Relaxed structures from a DFT study of an adlayer of CN on Mo/N-terminated β-Mo2N(001)

They can include metastable forms and reference structures, such as a clean host or a free molecule. Learned potentials proposed many of the starting structures, and made any amorphous part.

A slab (C8Mo72N44), relaxed in rev-vdW-DF2 with the first 72 atoms held:
124
Lattice="12.0037 0 0 -3.0009 9.0027 0 0 0 27.5" pbc="T T F"
Mo 1.511 1.5 6
Mo 7.512 1.5 6
Mo -1.49 4.501 6
Mo 4.511 4.501 6
Mo 1.51 7.502 6
Mo 7.512 7.502 6
N 0.01 0 6.094
N 6.012 0 6.094
N 3.011 3.001 6.094
N 9.013 3.001 6.094
N 0.01 6.002 6.094
N 6.012 6.002 6.094
Mo 4.511 1.5 6.189
Mo 10.513 1.5 6.189
Mo 1.511 4.501 6.189
Mo 7.512 4.501 6.189
Mo -1.49 7.502 6.189
Mo 4.511 7.502 6.189
Mo 3.011 0 7.997
Mo 9.013 0 7.997
Mo 0.01 3.001 7.997
Mo 6.012 3.001 7.997
Mo 3.011 6.002 7.997
Mo 9.013 6.002 7.997
N 1.511 1.5 8.091
N 7.512 1.5 8.091
N -1.49 4.501 8.091
N 4.511 4.501 8.091
N 1.51 7.502 8.091
N 7.512 7.502 8.091
Mo 0.01 0 8.185
Mo 6.012 0 8.185
Mo 3.011 3.001 8.185
Mo 9.013 3.001 8.185
Mo 0.01 6.002 8.185
Mo 6.012 6.002 8.185
Mo 4.511 1.5 9.993
Mo 10.513 1.5 9.993
Mo 1.511 4.501 9.993
Mo 7.512 4.501 9.993
Mo -1.49 7.502 9.993
Mo 4.511 7.502 9.993
N 3.011 0 10.088
N 9.013 0 10.088
N 0.01 3.001 10.088
N 6.012 3.001 10.088
N 3.011 6.002 10.088
N 9.013 6.002 10.088
Mo 1.511 1.5 10.182
Mo 7.512 1.5 10.182
Mo -1.49 4.501 10.182
Mo 4.511 4.501 10.182
Mo 1.51 7.502 10.182
Mo 7.512 7.502 10.182
Mo 0.01 0 11.99
Mo 6.012 0 11.99
Mo 3.011 3.001 11.99
Mo 9.013 3.001 11.99
Mo 0.01 6.002 11.99
Mo 6.012 6.002 11.99
N 4.511 1.5 12.084
N 10.513 1.5 12.084
N 1.511 4.501 12.084
N 7.512 4.501 12.084
N -1.49 7.502 12.084
N 4.511 7.502 12.084
Mo 3.011 0 12.178
Mo 9.013 0 12.178
Mo 0.01 3.001 12.178
Mo 6.012 3.001 12.178
Mo 3.011 6.002 12.178
Mo 9.013 6.002 12.178
Mo 7.518 1.484 13.887
Mo 4.501 4.521 13.902
Mo 1.525 1.531 13.96
N 0.029 0.009 14.131
N 3.037 3.033 14.086
N 9.006 2.997 14.077
N -0.004 5.999 14.085
N 6.025 6.036 14.083
N 3 9.001 14.104
Mo 4.54 1.511 14.161
Mo 10.486 1.467 14.205
Mo 1.573 4.532 14.199
Mo 10.458 4.531 14.248
Mo 7.526 4.558 14.175
Mo -1.478 7.484 14.23
Mo 1.503 7.509 14.225
Mo 4.459 7.478 14.206
Mo 7.487 7.544 14.248
N 7.457 1.472 15.87
N 4.483 4.488 15.913
N 1.509 1.454 15.959
Mo 5.969 2.994 16.041
Mo 3.09 5.996 16.001
Mo 3.035 0.025 16.095
Mo 8.966 0.087 16.063
Mo 0.037 2.933 16.102
Mo 3.036 2.861 16.14
Mo 9.054 3.01 16.11
Mo 6.123 5.963 16.137
Mo 0.166 5.761 16.159
Mo 8.963 5.952 16.244
Mo 8.888 8.928 16.2
Mo 2.786 8.984 16.155
N -1.49 4.492 16.375
N 1.47 7.387 16.354
N 7.4 7.508 16.418
C -1.493 7.434 16.562
C 10.348 1.579 16.973
C 7.452 4.495 16.968
C 4.598 1.429 17.158
C 1.215 4.496 17.412
N -1.301 8.306 17.519
N 11.432 1.475 17.633
N 7.516 3.377 17.59
N 4.552 2.586 17.67
N 1.707 3.468 17.837
C 4.79 6.055 17.818
C 4.148 8.863 17.809
N 3.661 6.02 18.19
N 5.261 8.956 18.211
C 9.085 5.997 18.338
N 9.161 6.013 19.505

A slab (C9Mo72N45), relaxed in rev-vdW-DF2 with the first 72 atoms held:
126
Lattice="12.0037 0 0 -3.0009 9.0027 0 0 0 27.5" pbc="T T F"
Mo 1.511 1.5 6
Mo 7.512 1.5 6
Mo -1.49 4.501 6
Mo 4.511 4.501 6
Mo 1.51 7.502 6
Mo 7.512 7.502 6
N 0.01 0 6.094
N 6.012 0 6.094
N 3.011 3.001 6.094
N 9.013 3.001 6.094
N 0.01 6.002 6.094
N 6.012 6.002 6.094
Mo 4.511 1.5 6.189
Mo 10.513 1.5 6.189
Mo 1.511 4.501 6.189
Mo 7.512 4.501 6.189
Mo -1.49 7.502 6.189
Mo 4.511 7.502 6.189
Mo 3.011 0 7.997
Mo 9.013 0 7.997
Mo 0.01 3.001 7.997
Mo 6.012 3.001 7.997
Mo 3.011 6.002 7.997
Mo 9.013 6.002 7.997
N 1.511 1.5 8.091
N 7.512 1.5 8.091
N -1.49 4.501 8.091
N 4.511 4.501 8.091
N 1.51 7.502 8.091
N 7.512 7.502 8.091
Mo 0.01 0 8.185
Mo 6.012 0 8.185
Mo 3.011 3.001 8.185
Mo 9.013 3.001 8.185
Mo 0.01 6.002 8.185
Mo 6.012 6.002 8.185
Mo 4.511 1.5 9.993
Mo 10.513 1.5 9.993
Mo 1.511 4.501 9.993
Mo 7.512 4.501 9.993
Mo -1.49 7.502 9.993
Mo 4.511 7.502 9.993
N 3.011 0 10.088
N 9.013 0 10.088
N 0.01 3.001 10.088
N 6.012 3.001 10.088
N 3.011 6.002 10.088
N 9.013 6.002 10.088
Mo 1.511 1.5 10.182
Mo 7.512 1.5 10.182
Mo -1.49 4.501 10.182
Mo 4.511 4.501 10.182
Mo 1.51 7.502 10.182
Mo 7.512 7.502 10.182
Mo 0.01 0 11.99
Mo 6.012 0 11.99
Mo 3.011 3.001 11.99
Mo 9.013 3.001 11.99
Mo 0.01 6.002 11.99
Mo 6.012 6.002 11.99
N 4.511 1.5 12.084
N 10.513 1.5 12.084
N 1.511 4.501 12.084
N 7.512 4.501 12.084
N -1.49 7.502 12.084
N 4.511 7.502 12.084
Mo 3.011 0 12.178
Mo 9.013 0 12.178
Mo 0.01 3.001 12.178
Mo 6.012 3.001 12.178
Mo 3.011 6.002 12.178
Mo 9.013 6.002 12.178
Mo 1.47 1.506 14.03
Mo 7.533 1.52 14.005
N 3.016 3.002 14.043
Mo 1.541 7.516 14.018
N 6.028 0.03 14.107
N 9.039 3.004 14.061
N 0.023 6.001 14.064
N 6.014 5.983 14.091
N -2.976 8.994 14.066
Mo 4.509 1.53 14.213
Mo 10.547 1.554 14.191
Mo -1.492 4.508 14.225
Mo 1.495 4.465 14.176
Mo 4.474 4.515 14.2
Mo 7.556 4.499 14.166
Mo -1.524 7.409 14.182
Mo 4.506 7.53 14.164
Mo 7.542 7.482 14.174
N 7.595 1.584 16.031
Mo 9.023 0.006 16.101
N 1.402 1.36 16.074
Mo 3.009 2.841 16.114
Mo 0.137 3.021 16.054
Mo 5.741 5.87 16.124
Mo 0.012 6.007 16.146
Mo 2.989 6.063 16.126
Mo 9.073 6.092 16.138
N 1.505 7.554 16.066
Mo 8.865 8.777 16.122
Mo 2.969 0.027 16.183
Mo 9.232 3.015 16.246
N 7.348 7.301 16.214
Mo 3.054 8.879 16.179
Mo 6.063 2.95 16.335
N 4.25 4.411 16.3
N -1.379 4.539 16.366
C 7.611 4.525 16.376
C 4.48 1.402 16.741
C 10.47 1.586 17.04
C 4.582 7.348 16.998
C -1.265 7.406 17.07
N 6.687 4.558 17.388
N 5.52 1.412 17.556
N 4.629 8.456 17.632
N 10.675 0.571 17.734
N -2.39 7.412 17.668
C 1.328 3.101 17.821
C 1.271 5.859 17.86
C 3.024 0.036 18.267
N 2.42 2.986 18.286
C 9.011 3.148 18.324
N 2.371 5.985 18.301
N 0.104 8.993 19.434
N 8.89 3.259 19.482

A slab (C9Mo72N45), relaxed in rev-vdW-DF2 with the first 72 atoms held:
126
Lattice="12.0037 0 0 -3.0009 9.0027 0 0 0 27.5" pbc="T T F"
Mo 1.511 1.5 6
Mo 7.512 1.5 6
Mo -1.49 4.501 6
Mo 4.511 4.501 6
Mo 1.51 7.502 6
Mo 7.512 7.502 6
N 0.01 0 6.094
N 6.012 0 6.094
N 3.011 3.001 6.094
N 9.013 3.001 6.094
N 0.01 6.002 6.094
N 6.012 6.002 6.094
Mo 4.511 1.5 6.189
Mo 10.513 1.5 6.189
Mo 1.511 4.501 6.189
Mo 7.512 4.501 6.189
Mo -1.49 7.502 6.189
Mo 4.511 7.502 6.189
Mo 3.011 0 7.997
Mo 9.013 0 7.997
Mo 0.01 3.001 7.997
Mo 6.012 3.001 7.997
Mo 3.011 6.002 7.997
Mo 9.013 6.002 7.997
N 1.511 1.5 8.091
N 7.512 1.5 8.091
N -1.49 4.501 8.091
N 4.511 4.501 8.091
N 1.51 7.502 8.091
N 7.512 7.502 8.091
Mo 0.01 0 8.185
Mo 6.012 0 8.185
Mo 3.011 3.001 8.185
Mo 9.013 3.001 8.185
Mo 0.01 6.002 8.185
Mo 6.012 6.002 8.185
Mo 4.511 1.5 9.993
Mo 10.513 1.5 9.993
Mo 1.511 4.501 9.993
Mo 7.512 4.501 9.993
Mo -1.49 7.502 9.993
Mo 4.511 7.502 9.993
N 3.011 0 10.088
N 9.013 0 10.088
N 0.01 3.001 10.088
N 6.012 3.001 10.088
N 3.011 6.002 10.088
N 9.013 6.002 10.088
Mo 1.511 1.5 10.182
Mo 7.512 1.5 10.182
Mo -1.49 4.501 10.182
Mo 4.511 4.501 10.182
Mo 1.51 7.502 10.182
Mo 7.512 7.502 10.182
Mo 0.01 0 11.99
Mo 6.012 0 11.99
Mo 3.011 3.001 11.99
Mo 9.013 3.001 11.99
Mo 0.01 6.002 11.99
Mo 6.012 6.002 11.99
N 4.511 1.5 12.084
N 10.513 1.5 12.084
N 1.511 4.501 12.084
N 7.512 4.501 12.084
N -1.49 7.502 12.084
N 4.511 7.502 12.084
Mo 3.011 0 12.178
Mo 9.013 0 12.178
Mo 0.01 3.001 12.178
Mo 6.012 3.001 12.178
Mo 3.011 6.002 12.178
Mo 9.013 6.002 12.178
Mo 1.515 1.498 13.898
Mo 7.504 1.501 13.888
N 0.005 0.015 14.107
N 3 2.997 14.064
N 9.009 3.005 14.091
Mo 4.474 4.491 14.132
N 0.004 6.006 14.059
N 6.019 6.02 14.072
N 3.013 8.987 14.065
Mo 4.535 1.484 14.159
Mo 10.475 1.481 14.205
Mo 7.498 4.515 14.169
Mo 1.567 4.588 14.225
Mo 4.451 7.436 14.184
Mo -1.525 7.478 14.195
Mo 1.521 7.485 14.243
Mo 7.497 7.531 14.229
Mo 10.476 4.548 14.258
N 1.5 1.499 15.878
N 7.508 1.479 15.871
Mo 6.069 2.955 16.022
Mo 5.896 0.01 16.116
Mo 3.013 0.085 16.119
Mo 9.009 0.082 16.051
Mo 0.011 2.929 16.127
Mo 3.132 2.961 16.114
Mo 9.131 3.046 16.132
Mo 6.081 5.911 16.145
Mo 3.11 6.034 16.103
N 4.532 4.461 16.188
Mo 8.954 5.969 16.225
Mo 8.877 8.965 16.175
Mo 0.145 5.9 16.285
N -1.458 4.531 16.4
N 1.536 7.468 16.362
N 7.394 7.489 16.368
C -1.488 7.501 16.529
C 1.474 4.489 16.921
C 10.361 1.592 17.022
C 7.477 4.513 16.964
C 4.688 1.428 17.084
N -1.466 8.415 17.476
N 7.526 3.389 17.58
N 11.439 1.465 17.678
N 3.634 1.575 17.74
N 1.684 3.49 17.654
C 4.222 8.9 17.806
C 4.833 6.145 17.9
N 5.331 8.987 18.217
N 3.705 6.14 18.282
C 8.943 6.084 18.313
C 0.142 6.047 18.366
N 0.221 6.168 19.525
N 8.776 6.16 19.468

A slab (C9Mo72N45), relaxed in rev-vdW-DF2 with the first 72 atoms held:
126
Lattice="12.0037 0 0 -3.0009 9.0027 0 0 0 27.5" pbc="T T F"
Mo 1.511 1.5 6
Mo 7.512 1.5 6
Mo -1.49 4.501 6
Mo 4.511 4.501 6
Mo 1.51 7.502 6
Mo 7.512 7.502 6
N 0.01 0 6.094
N 6.012 0 6.094
N 3.011 3.001 6.094
N 9.013 3.001 6.094
N 0.01 6.002 6.094
N 6.012 6.002 6.094
Mo 4.511 1.5 6.189
Mo 10.513 1.5 6.189
Mo 1.511 4.501 6.189
Mo 7.512 4.501 6.189
Mo -1.49 7.502 6.189
Mo 4.511 7.502 6.189
Mo 3.011 0 7.997
Mo 9.013 0 7.997
Mo 0.01 3.001 7.997
Mo 6.012 3.001 7.997
Mo 3.011 6.002 7.997
Mo 9.013 6.002 7.997
N 1.511 1.5 8.091
N 7.512 1.5 8.091
N -1.49 4.501 8.091
N 4.511 4.501 8.091
N 1.51 7.502 8.091
N 7.512 7.502 8.091
Mo 0.01 0 8.185
Mo 6.012 0 8.185
Mo 3.011 3.001 8.185
Mo 9.013 3.001 8.185
Mo 0.01 6.002 8.185
Mo 6.012 6.002 8.185
Mo 4.511 1.5 9.993
Mo 10.513 1.5 9.993
Mo 1.511 4.501 9.993
Mo 7.512 4.501 9.993
Mo -1.49 7.502 9.993
Mo 4.511 7.502 9.993
N 3.011 0 10.088
N 9.013 0 10.088
N 0.01 3.001 10.088
N 6.012 3.001 10.088
N 3.011 6.002 10.088
N 9.013 6.002 10.088
Mo 1.511 1.5 10.182
Mo 7.512 1.5 10.182
Mo -1.49 4.501 10.182
Mo 4.511 4.501 10.182
Mo 1.51 7.502 10.182
Mo 7.512 7.502 10.182
Mo 0.01 0 11.99
Mo 6.012 0 11.99
Mo 3.011 3.001 11.99
Mo 9.013 3.001 11.99
Mo 0.01 6.002 11.99
Mo 6.012 6.002 11.99
N 4.511 1.5 12.084
N 10.513 1.5 12.084
N 1.511 4.501 12.084
N 7.512 4.501 12.084
N -1.49 7.502 12.084
N 4.511 7.502 12.084
Mo 3.011 0 12.178
Mo 9.013 0 12.178
Mo 0.01 3.001 12.178
Mo 6.012 3.001 12.178
Mo 3.011 6.002 12.178
Mo 9.013 6.002 12.178
Mo 1.524 1.53 13.937
Mo 7.519 1.492 13.892
Mo 4.492 4.516 13.921
N 0.017 0.016 14.126
N 3.027 3.019 14.059
N 9.015 3.006 14.082
N 0 5.998 14.079
N 6.025 6.03 14.075
N 3.008 8.999 14.1
Mo 4.54 1.494 14.155
Mo 10.478 1.467 14.21
Mo 1.559 4.553 14.214
Mo 7.529 4.554 14.177
Mo -1.504 7.493 14.207
Mo 1.498 7.496 14.223
Mo 4.47 7.489 14.199
Mo 7.489 7.536 14.236
Mo 10.477 4.55 14.276
N 1.513 1.476 15.923
N 7.469 1.475 15.875
N 4.511 4.488 15.927
Mo 5.984 2.98 16.023
Mo 3.088 5.981 16.033
Mo 3.037 0.034 16.102
Mo 8.967 0.079 16.061
Mo 0.004 2.909 16.131
Mo 3.095 2.89 16.108
Mo 9.088 3.021 16.117
Mo 6.116 5.959 16.13
Mo 8.953 5.957 16.241
Mo 8.883 8.943 16.195
Mo 2.798 8.992 16.154
Mo 0.155 5.807 16.303
N 1.495 7.414 16.33
N -1.49 4.498 16.418
N 7.405 7.509 16.398
C -1.496 7.459 16.545
C 10.342 1.582 17.011
C 1.459 4.42 17.044
C 7.454 4.491 16.968
C 4.608 1.429 17.176
N -1.383 8.383 17.478
N 7.526 3.378 17.59
N 11.422 1.45 17.668
N 4.572 2.579 17.689
N 1.716 3.409 17.725
C 4.803 6.053 17.833
C 4.151 8.864 17.812
N 3.673 6.01 18.202
N 5.27 8.945 18.2
C 8.945 6.08 18.33
C 0.146 6 18.384
N 0.236 6.164 19.537
N 8.79 6.194 19.483

A slab (C11Mo72N47), relaxed in rev-vdW-DF2 with the first 72 atoms held:
130
Lattice="12.0037 0 0 -3.0009 9.0027 0 0 0 27.5" pbc="T T F"
Mo 1.511 1.5 6
Mo 7.512 1.5 6
Mo -1.49 4.501 6
Mo 4.511 4.501 6
Mo 1.51 7.502 6
Mo 7.512 7.502 6
N 0.01 0 6.094
N 6.012 0 6.094
N 3.011 3.001 6.094
N 9.013 3.001 6.094
N 0.01 6.002 6.094
N 6.012 6.002 6.094
Mo 4.511 1.5 6.189
Mo 10.513 1.5 6.189
Mo 1.511 4.501 6.189
Mo 7.512 4.501 6.189
Mo -1.49 7.502 6.189
Mo 4.511 7.502 6.189
Mo 3.011 0 7.997
Mo 9.013 0 7.997
Mo 0.01 3.001 7.997
Mo 6.012 3.001 7.997
Mo 3.011 6.002 7.997
Mo 9.013 6.002 7.997
N 1.511 1.5 8.091
N 7.512 1.5 8.091
N -1.49 4.501 8.091
N 4.511 4.501 8.091
N 1.51 7.502 8.091
N 7.512 7.502 8.091
Mo 0.01 0 8.185
Mo 6.012 0 8.185
Mo 3.011 3.001 8.185
Mo 9.013 3.001 8.185
Mo 0.01 6.002 8.185
Mo 6.012 6.002 8.185
Mo 4.511 1.5 9.993
Mo 10.513 1.5 9.993
Mo 1.511 4.501 9.993
Mo 7.512 4.501 9.993
Mo -1.49 7.502 9.993
Mo 4.511 7.502 9.993
N 3.011 0 10.088
N 9.013 0 10.088
N 0.01 3.001 10.088
N 6.012 3.001 10.088
N 3.011 6.002 10.088
N 9.013 6.002 10.088
Mo 1.511 1.5 10.182
Mo 7.512 1.5 10.182
Mo -1.49 4.501 10.182
Mo 4.511 4.501 10.182
Mo 1.51 7.502 10.182
Mo 7.512 7.502 10.182
Mo 0.01 0 11.99
Mo 6.012 0 11.99
Mo 3.011 3.001 11.99
Mo 9.013 3.001 11.99
Mo 0.01 6.002 11.99
Mo 6.012 6.002 11.99
N 4.511 1.5 12.084
N 10.513 1.5 12.084
N 1.511 4.501 12.084
N 7.512 4.501 12.084
N -1.49 7.502 12.084
N 4.511 7.502 12.084
Mo 3.011 0 12.178
Mo 9.013 0 12.178
Mo 0.01 3.001 12.178
Mo 6.012 3.001 12.178
Mo 3.011 6.002 12.178
Mo 9.013 6.002 12.178
Mo 7.554 1.532 13.907
Mo 1.508 1.472 13.962
N 0.014 5.996 14.013
N 6.04 0.01 14.102
N 3.022 3.003 14.058
N 9.035 3.006 14.086
Mo -1.495 4.5 14.051
N 6.028 5.956 14.113
Mo 1.536 7.495 14.089
N -2.984 8.997 14.095
Mo 4.494 1.526 14.17
Mo 10.536 1.577 14.168
Mo 1.546 4.509 14.179
Mo 7.611 4.511 14.165
Mo -1.474 7.509 14.217
Mo 4.535 7.456 14.219
Mo 4.51 4.513 14.276
Mo 7.509 7.464 14.266
N 7.526 1.485 15.904
N 1.464 1.416 15.995
Mo 6.089 2.826 16.047
Mo 0.168 3.089 15.955
Mo 3.043 2.933 16.145
N -1.285 4.498 16.1
Mo 2.956 5.999 16.111
Mo 0.045 6.115 16.065
Mo 8.711 8.81 16.131
Mo 5.864 8.988 16.068
Mo 3.02 0.091 16.172
N 1.527 7.55 16.155
Mo 2.915 8.993 16.155
C 10.432 1.564 16.315
C 7.741 4.263 16.297
N 4.343 4.427 16.43
Mo 9.223 5.879 16.412
N 7.317 7.317 16.36
Mo 5.769 5.885 16.497
C -1.321 7.594 16.805
C 4.469 7.407 16.89
C 4.42 1.527 16.96
N 9.852 2.108 17.354
N 6.859 4.208 17.376
N -2.395 7.682 17.532
N 5.507 1.522 17.635
N 4.446 8.507 17.565
C 1.259 3.107 17.785
C 1.199 5.873 17.886
Mo 8.656 3.365 17.999
C 2.981 0.054 18.265
N 2.333 2.995 18.29
C 9.58 5.25 18.344
N 2.324 5.924 18.271
C 5.689 6.083 18.556
N 9.775 4.585 19.342
N -0.034 8.969 19.432
C 7.663 2.428 19.526
N 5.791 6.238 19.711
N 7.14 1.843 20.398

A slab (C11Mo72N47), relaxed in rev-vdW-DF2 with the first 72 atoms held:
130
Lattice="12.0037 0 0 -3.0009 9.0027 0 0 0 27.5" pbc="T T F"
Mo 1.511 1.5 6
Mo 7.512 1.5 6
Mo -1.49 4.501 6
Mo 4.511 4.501 6
Mo 1.51 7.502 6
Mo 7.512 7.502 6
N 0.01 0 6.094
N 6.012 0 6.094
N 3.011 3.001 6.094
N 9.013 3.001 6.094
N 0.01 6.002 6.094
N 6.012 6.002 6.094
Mo 4.511 1.5 6.189
Mo 10.513 1.5 6.189
Mo 1.511 4.501 6.189
Mo 7.512 4.501 6.189
Mo -1.49 7.502 6.189
Mo 4.511 7.502 6.189
Mo 3.011 0 7.997
Mo 9.013 0 7.997
Mo 0.01 3.001 7.997
Mo 6.012 3.001 7.997
Mo 3.011 6.002 7.997
Mo 9.013 6.002 7.997
N 1.511 1.5 8.091
N 7.512 1.5 8.091
N -1.49 4.501 8.091
N 4.511 4.501 8.091
N 1.51 7.502 8.091
N 7.512 7.502 8.091
Mo 0.01 0 8.185
Mo 6.012 0 8.185
Mo 3.011 3.001 8.185
Mo 9.013 3.001 8.185
Mo 0.01 6.002 8.185
Mo 6.012 6.002 8.185
Mo 4.511 1.5 9.993
Mo 10.513 1.5 9.993
Mo 1.511 4.501 9.993
Mo 7.512 4.501 9.993
Mo -1.49 7.502 9.993
Mo 4.511 7.502 9.993
N 3.011 0 10.088
N 9.013 0 10.088
N 0.01 3.001 10.088
N 6.012 3.001 10.088
N 3.011 6.002 10.088
N 9.013 6.002 10.088
Mo 1.511 1.5 10.182
Mo 7.512 1.5 10.182
Mo -1.49 4.501 10.182
Mo 4.511 4.501 10.182
Mo 1.51 7.502 10.182
Mo 7.512 7.502 10.182
Mo 0.01 0 11.99
Mo 6.012 0 11.99
Mo 3.011 3.001 11.99
Mo 9.013 3.001 11.99
Mo 0.01 6.002 11.99
Mo 6.012 6.002 11.99
N 4.511 1.5 12.084
N 10.513 1.5 12.084
N 1.511 4.501 12.084
N 7.512 4.501 12.084
N -1.49 7.502 12.084
N 4.511 7.502 12.084
Mo 3.011 0 12.178
Mo 9.013 0 12.178
Mo 0.01 3.001 12.178
Mo 6.012 3.001 12.178
Mo 3.011 6.002 12.178
Mo 9.013 6.002 12.178
N 3.024 2.999 14.032
Mo 4.494 4.524 13.978
Mo 10.503 4.497 14.005
N 0.032 5.974 14.034
N -2.945 8.982 14.014
N 6.038 0 14.083
N 9.062 2.994 14.085
N 6.026 5.964 14.116
Mo 1.524 7.5 14.107
Mo 7.475 7.523 14.063
Mo 10.536 1.444 14.199
Mo 1.49 1.538 14.167
Mo 4.479 1.489 14.164
Mo 7.57 1.561 14.209
Mo 1.505 4.468 14.176
Mo 7.566 4.492 14.162
Mo -1.448 7.465 14.191
Mo 4.571 7.478 14.26
N -1.3 4.547 16.042
Mo 5.946 0 16.134
Mo 2.944 2.832 16.101
Mo 5.947 2.963 16.147
N 4.389 4.442 16.058
Mo 3.055 6.001 16.097
Mo 0.133 6.088 16.111
N 7.388 7.51 16.142
Mo 9.044 8.72 16.065
N 1.367 1.358 16.222
C 10.434 1.573 16.208
N 7.791 1.772 16.203
Mo 0.103 3.087 16.163
N 1.582 7.597 16.161
Mo 5.822 8.938 16.178
Mo 2.98 0.008 16.258
C 7.535 4.468 16.328
Mo 9.202 5.81 16.388
Mo 6.045 6.118 16.581
C 4.379 1.483 16.878
C -1.255 7.459 17.014
C 4.465 7.364 17.064
N 10.256 2.164 17.323
N 6.704 4.304 17.502
N 5.474 1.51 17.563
Mo 8.369 3.009 17.646
N -2.421 7.487 17.587
N 4.357 8.524 17.615
C 1.411 3.225 17.814
C 1.347 5.884 17.853
C 3.004 0.007 18.348
N 2.487 3.073 18.311
C 9.427 4.961 18.276
N 2.452 5.963 18.295
C 6.456 6.712 18.511
N 9.515 4.285 19.248
C 7.547 2.227 19.33
N 0.033 8.956 19.517
N 6.775 7.108 19.566
N 7.162 1.724 20.319

A slab (C11Mo72N47), relaxed in rev-vdW-DF2 with the first 72 atoms held:
130
Lattice="12.0037 0 0 -3.0009 9.0027 0 0 0 27.5" pbc="T T F"
Mo 1.511 1.5 6
Mo 7.512 1.5 6
Mo -1.49 4.501 6
Mo 4.511 4.501 6
Mo 1.51 7.502 6
Mo 7.512 7.502 6
N 0.01 0 6.094
N 6.012 0 6.094
N 3.011 3.001 6.094
N 9.013 3.001 6.094
N 0.01 6.002 6.094
N 6.012 6.002 6.094
Mo 4.511 1.5 6.189
Mo 10.513 1.5 6.189
Mo 1.511 4.501 6.189
Mo 7.512 4.501 6.189
Mo -1.49 7.502 6.189
Mo 4.511 7.502 6.189
Mo 3.011 0 7.997
Mo 9.013 0 7.997
Mo 0.01 3.001 7.997
Mo 6.012 3.001 7.997
Mo 3.011 6.002 7.997
Mo 9.013 6.002 7.997
N 1.511 1.5 8.091
N 7.512 1.5 8.091
N -1.49 4.501 8.091
N 4.511 4.501 8.091
N 1.51 7.502 8.091
N 7.512 7.502 8.091
Mo 0.01 0 8.185
Mo 6.012 0 8.185
Mo 3.011 3.001 8.185
Mo 9.013 3.001 8.185
Mo 0.01 6.002 8.185
Mo 6.012 6.002 8.185
Mo 4.511 1.5 9.993
Mo 10.513 1.5 9.993
Mo 1.511 4.501 9.993
Mo 7.512 4.501 9.993
Mo -1.49 7.502 9.993
Mo 4.511 7.502 9.993
N 3.011 0 10.088
N 9.013 0 10.088
N 0.01 3.001 10.088
N 6.012 3.001 10.088
N 3.011 6.002 10.088
N 9.013 6.002 10.088
Mo 1.511 1.5 10.182
Mo 7.512 1.5 10.182
Mo -1.49 4.501 10.182
Mo 4.511 4.501 10.182
Mo 1.51 7.502 10.182
Mo 7.512 7.502 10.182
Mo 0.01 0 11.99
Mo 6.012 0 11.99
Mo 3.011 3.001 11.99
Mo 9.013 3.001 11.99
Mo 0.01 6.002 11.99
Mo 6.012 6.002 11.99
N 4.511 1.5 12.084
N 10.513 1.5 12.084
N 1.511 4.501 12.084
N 7.512 4.501 12.084
N -1.49 7.502 12.084
N 4.511 7.502 12.084
Mo 3.011 0 12.178
Mo 9.013 0 12.178
Mo 0.01 3.001 12.178
Mo 6.012 3.001 12.178
Mo 3.011 6.002 12.178
Mo 9.013 6.002 12.178
Mo 1.494 1.492 14.024
N 3.02 3.02 14.034
Mo -1.493 4.5 13.987
N 0.015 5.994 14.02
N 6.032 0.008 14.082
Mo 7.573 1.556 14.058
N 9.043 3.01 14.066
N 6.029 5.974 14.137
Mo 1.526 7.51 14.133
N -2.969 8.996 14.063
Mo 4.468 1.504 14.156
Mo 10.533 1.521 14.158
Mo 7.572 4.524 14.189
Mo 1.591 4.569 14.175
Mo -1.457 7.5 14.216
Mo 4.56 7.497 14.22
Mo 7.495 7.498 14.242
Mo 4.492 4.537 14.256
Mo 5.983 2.946 16.037
N -1.315 4.569 16.008
Mo 5.976 0.029 16.123
Mo 8.947 0.003 16.14
N 1.428 1.39 16.069
N 7.678 1.69 16.053
Mo 3.012 2.904 16.103
Mo 0.137 3.106 16.126
Mo 2.902 5.951 16.118
Mo 0.102 6.076 16.098
Mo 8.839 8.72 16.121
Mo 3.001 0.07 16.213
N 1.606 7.601 16.199
C 10.484 1.574 16.27
C 7.766 4.307 16.309
Mo 9.175 5.925 16.324
N 7.286 7.339 16.326
N 4.345 4.41 16.405
Mo 5.981 5.644 16.527
C 4.538 7.29 16.615
C 4.432 1.477 16.898
C -1.26 7.515 16.927
N 10.737 2.195 17.437
N 7.029 3.98 17.431
N 4.513 8.332 17.423
Mo 8.798 2.657 17.477
N 5.507 1.543 17.594
N -2.392 7.568 17.571
C 1.436 3.206 17.78
C 1.266 5.871 17.882
C 9.422 4.968 18.179
C 3.004 0.046 18.304
N 2.471 2.991 18.329
N 2.377 5.931 18.312
C 5.791 5.968 18.549
C 8.051 1.71 19.083
N 9.52 4.181 19.057
N 0.024 8.966 19.472
N 5.802 6.2 19.697
N 7.702 1.167 20.066
